Relaxed point defects in SrMnO3 (Pm-3m)

Each is one defect in a periodic cell, named by the atoms that it adds and removes. Nearby atoms may have rearranged, and its site needn't be the most stable one. Unless it was free, the lattice is the bulk crystal's, which may come from another functional.

One O vacancy (Mn16O47Sr16), relaxed in r2SCAN+U:
79
Lattice="7.5957 7.5957 0 7.5957 0 7.5957 -15.1914 -15.1914 -15.1914" pbc="T T T"
Mn -13.247 -13.292 -13.292
O -9.491 -11.384 -13.292
Mn -9.482 -9.495 -13.292
O -5.816 -7.593 -13.292
O -9.491 -13.292 -11.384
Sr -11.384 -11.398 -11.398
Sr -7.596 -7.663 -11.326
Mn -9.482 -13.292 -9.495
O -7.596 -9.495 -9.495
Mn -5.687 -9.495 -9.495
O -5.69 -7.598 -9.494
O -1.905 -7.598 -9.495
O -3.798 -5.697 -9.495
O -1.905 -3.795 -9.495
Sr -7.596 -11.326 -7.663
O -5.816 -13.292 -7.593
O -5.69 -9.494 -7.598
O -1.905 -9.495 -7.598
Sr -3.808 -7.592 -7.592
O -1.78 -5.697 -7.593
O -3.798 -9.495 -5.697
O -1.78 -7.593 -5.697
O -3.892 -5.697 -5.697
Mn -1.945 -5.697 -5.697
O -1.78 -3.8 -5.697
O 1.78 -3.8 -5.697
Mn -1.886 -1.899 -5.697
O 0 -1.85 -5.697
Mn 1.886 -1.899 -5.697
O 1.896 -0.009 -5.697
O -1.905 -9.495 -3.795
O -1.78 -5.697 -3.8
O 1.78 -5.697 -3.8
O 1.905 -1.898 -3.795
Sr 3.788 0.004 -3.802
Sr 0 -3.731 -3.731
Mn -1.886 -5.697 -1.899
O 0 -5.697 -1.85
Mn 1.886 -5.697 -1.899
O 1.905 -3.795 -1.898
O 0 -1.899 -1.899
Mn 1.909 -1.899 -1.899
O 3.798 -1.899 -1.899
Mn 5.687 -1.899 -1.899
O 1.905 -0.003 -1.899
O 5.69 -0.003 -1.898
O 3.798 1.899 -1.899
O 5.69 3.801 -1.898
Sr 0 -0.067 -0.067
O 1.896 -5.697 -0.009
Sr 3.788 -3.802 0.004
O 1.905 -1.899 -0.003
O 5.69 -1.898 -0.003
Sr 3.808 0.004 0.004
Sr 7.596 0.016 0.016
O 5.7 1.899 -0.009
Sr 3.808 3.794 0.004
Sr 7.596 3.782 0.016
O 3.798 -1.899 1.899
O 5.7 -0.009 1.899
O 3.892 1.899 1.899
Mn 5.707 1.899 1.899
O 7.596 1.899 1.899
Mn 9.485 1.899 1.899
O 9.491 3.807 1.899
O 7.596 5.648 1.899
Mn 9.482 5.697 1.899
O 5.69 -1.898 3.801
Sr 3.808 0.004 3.794
Sr 7.596 0.016 3.782
O 9.491 1.899 3.807
Sr 7.596 3.782 3.782
Sr 11.384 3.794 3.794
O 9.501 5.696 3.801
O 7.596 1.899 5.648
Mn 9.482 1.899 5.697
O 9.501 3.801 5.696
O 11.394 5.697 5.697
Mn 13.283 5.697 5.697
